Relaxed surfaces of Ti2PN (P63/mmc)

Miller indices refer to the conventional cell with roughly a = 3.2 Å, c = 11.4 Å. A slab's termination, or an adsorbate's site, needn't be the most stable one. Unless it was free, the lattice is the bulk crystal's, which may come from another functional.

A (0001) slab (4 N, 4 P and 8 Ti atoms), relaxed in RPBE:
16
Lattice="3.1769 0 0 0 5.5025 0 0 0 26.1002" pbc="T T F"
P 1.588 0.787 7.311
Ti 0 1.79 9.051
Ti 1.588 4.681 9.114
N 1.588 2.748 10.143
N 0 0.035 10.185
Ti 0 3.666 11.32
Ti 1.588 0.949 11.355
P 1.588 4.603 13.041
P 0 1.851 13.06
Ti 0 3.7 14.745
Ti 1.588 0.915 14.78
N 1.588 2.787 15.915
N 0 5.499 15.957
Ti 0 1.929 16.986
Ti 1.588 4.541 17.049
P 0 3.538 18.789

A (0001) slab with H added as an adsorbate (1 H, 8 N, 8 P and 16 Ti atoms), relaxed in RPBE with the first 18 atoms held:
33
Lattice="3.1769 5.5025 0 -3.1769 5.5025 0 0 0 26.1002" pbc="T T F"
P -1.588 6.289 6.061
P 1.588 6.289 6.061
Ti 0 1.79 7.801
Ti 0 7.292 7.801
Ti -1.588 4.681 7.864
Ti 1.588 4.681 7.864
N 0 0.035 8.935
N 0 5.538 8.935
N -1.588 8.251 8.893
N 1.588 8.251 8.893
Ti 0 3.666 10.07
Ti -1.588 6.452 10.105
Ti 1.588 6.452 10.105
Ti 0 9.169 10.07
P 0 1.851 11.81
P -1.588 4.603 11.791
P 1.588 4.603 11.791
P 0 7.354 11.81
Ti -0.015 3.692 13.509
Ti -1.588 6.419 13.499
Ti 1.588 6.44 13.546
Ti 0.015 9.195 13.509
N -1.588 2.789 14.675
N 1.588 2.79 14.665
N -3.176 5.503 14.694
N -0.001 5.503 14.694
Ti 0.044 1.916 15.763
Ti -1.588 4.614 15.814
Ti 1.588 4.551 15.786
Ti -0.044 7.418 15.763
H -1.588 6.46 16.646
P 0.008 3.579 17.544
P -0.008 9.082 17.544

A (0001) slab with H added as an adsorbate (1 H, 8 N, 8 P and 16 Ti atoms), relaxed in RPBE with the first 18 atoms held:
33
Lattice="3.1769 5.5025 0 -3.1769 5.5025 0 0 0 26.1002" pbc="T T F"
P -1.588 6.289 6.061
P 1.588 6.289 6.061
Ti 0 1.79 7.801
Ti 0 7.292 7.801
Ti -1.588 4.681 7.864
Ti 1.588 4.681 7.864
N 0 0.035 8.935
N 0 5.538 8.935
N -1.588 8.251 8.893
N 1.588 8.251 8.893
Ti 0 3.666 10.07
Ti -1.588 6.452 10.105
Ti 1.588 6.452 10.105
Ti 0 9.169 10.07
P 0 1.851 11.81
P -1.588 4.603 11.791
P 1.588 4.603 11.791
P 0 7.354 11.81
Ti 0 3.701 13.509
Ti -1.578 6.42 13.526
Ti 1.578 6.42 13.526
Ti 0 9.195 13.504
N 0 0.005 14.687
N -1.596 2.781 14.675
N 1.596 2.781 14.675
N 0 5.508 14.698
Ti 0 1.876 15.672
Ti -1.626 4.54 15.8
Ti 1.626 4.54 15.8
Ti 0 7.427 15.751
P 0 3.573 17.448
P 0 9.106 17.534
H 0 3.479 18.861
